Relaxed structures from a DFT study of gaseous Nb(NEt2)3; name: tris(diethylamido)niobium

They can include metastable forms and fragments. An ion may have rearranged or come apart. Learned potentials proposed many of the starting structures.

The neutral form of Nb(NEt2)3 (12 C, 30 H, 3 N and 1 Nb atoms, triplet), relaxed in ωB97X-D3(BJ):
46
pbc="F F F"
Nb -0.01 -0.179 0.283
C -3.651 1.485 -0.629
C -2.994 0.372 0.19
N -1.731 0.738 0.815
C -1.867 1.76 1.84
C -0.572 1.968 2.616
H -3.934 2.344 -0.001
H -4.568 1.116 -1.116
H -2.966 1.846 -1.412
H -3.712 0.016 0.96
H -2.813 -0.486 -0.481
H -2.172 2.729 1.397
H -2.677 1.478 2.546
H -0.693 2.747 3.385
H 0.244 2.278 1.944
H -0.267 1.036 3.123
C 0.217 2.045 -2.012
C 1.513 2.027 -1.213
N 1.497 1.076 -0.111
C 2.742 1.151 0.64
C 2.846 0.121 1.758
H 0.28 2.773 -2.836
H 0.002 1.056 -2.45
H -0.634 2.32 -1.371
H 1.71 3.049 -0.825
H 2.361 1.797 -1.892
H 3.597 1.012 -0.053
H 2.868 2.168 1.068
H 2.75 -0.904 1.366
H 2.062 0.266 2.518
H 3.822 0.202 2.264
C -0.601 -4.009 0.58
C -0.918 -2.721 -0.181
N 0.25 -1.95 -0.581
C 1.076 -2.556 -1.604
C 2.195 -1.629 -2.058
H 0.024 -3.788 1.459
H -0.056 -4.724 -0.056
H -1.526 -4.501 0.919
H -1.562 -2.945 -1.056
H -1.54 -2.084 0.491
H 1.518 -3.499 -1.231
H 0.446 -2.834 -2.475
H 2.819 -2.122 -2.82
H 1.789 -0.7 -2.487
H 2.837 -1.346 -1.211

The cation of Nb(NEt2)3 (12 C, 30 H, 3 N and 1 Nb atoms, charge +1, doublet), relaxed in ωB97X-D3(BJ):
46
pbc="F F F"
Nb 0.152 -0.236 0.56
C -3.356 1.025 -0.881
C -2.834 0.157 0.26
N -1.569 0.636 0.834
C -1.701 1.926 1.526
C -0.526 2.224 2.448
H -3.596 2.045 -0.548
H -4.279 0.587 -1.292
H -2.616 1.09 -1.693
H -3.585 0.096 1.069
H -2.688 -0.868 -0.111
H -1.819 2.744 0.795
H -2.631 1.893 2.119
H -0.703 3.153 3.008
H 0.411 2.361 1.886
H -0.395 1.417 3.191
C 0.304 2.293 -1.743
C 1.628 2.046 -1.038
N 1.522 1.026 -0.004
C 2.687 0.889 0.859
C 2.405 -0.244 1.85
H 0.43 3.033 -2.546
H -0.09 1.369 -2.195
H -0.452 2.676 -1.043
H 1.985 2.987 -0.579
H 2.401 1.742 -1.768
H 3.591 0.649 0.271
H 2.894 1.827 1.409
H 2.263 -1.221 1.337
H 1.534 -0.028 2.511
H 3.229 -0.412 2.555
C -0.159 -3.964 0.64
C -0.808 -2.673 0.151
N 0.091 -1.768 -0.579
C 0.706 -2.298 -1.793
C 1.647 -1.305 -2.452
H 0.751 -3.753 1.224
H 0.111 -4.623 -0.197
H -0.86 -4.518 1.282
H -1.702 -2.886 -0.461
H -1.198 -2.123 1.045
H 1.254 -3.222 -1.544
H -0.103 -2.584 -2.488
H 2.084 -1.751 -3.357
H 1.119 -0.387 -2.745
H 2.47 -1.027 -1.775

The anion of Nb(NEt2)3 (12 C, 30 H, 3 N and 1 Nb atoms, charge -1, quartet), relaxed in ωB97X-D3(BJ):
46
pbc="F F F"
Nb -0.002 0.001 0.002
C -0.754 2.969 1.196
C -1.357 2.858 -0.202
N -1.065 1.604 -0.856
C -1.615 1.622 -2.192
C -1.424 0.31 -2.947
H -0.979 3.954 1.643
H -1.155 2.185 1.858
H 0.34 2.839 1.159
H -0.981 3.716 -0.811
H -2.46 3.026 -0.127
H -1.169 2.45 -2.799
H -2.708 1.851 -2.163
H -1.885 0.364 -3.95
H -0.353 0.081 -3.068
H -1.878 -0.527 -2.393
C 2.612 0.522 -1.925
C 3.102 0.418 -0.484
N 2.038 0.224 0.474
C 2.593 0.208 1.808
C 1.557 -0.066 2.894
H 1.889 1.347 -2.032
H 2.1 -0.404 -2.232
H 3.457 0.699 -2.615
H 3.854 -0.407 -0.423
H 3.68 1.345 -0.246
H 3.107 1.174 2.042
H 3.395 -0.566 1.89
H 1.049 -1.027 2.714
H 2.033 -0.097 3.891
H 0.783 0.718 2.902
C -2.467 -0.741 2.045
C -2.034 -2.025 1.344
N -0.975 -1.827 0.383
C -0.687 -3.08 -0.276
C 0.474 -2.996 -1.263
H -3.296 -0.938 2.749
H -1.628 -0.302 2.609
H -2.798 0.011 1.311
H -2.933 -2.472 0.852
H -1.737 -2.772 2.122
H -0.448 -3.873 0.475
H -1.586 -3.467 -0.817
H 0.673 -3.983 -1.718
H 1.39 -2.649 -0.758
H 0.251 -2.279 -2.068
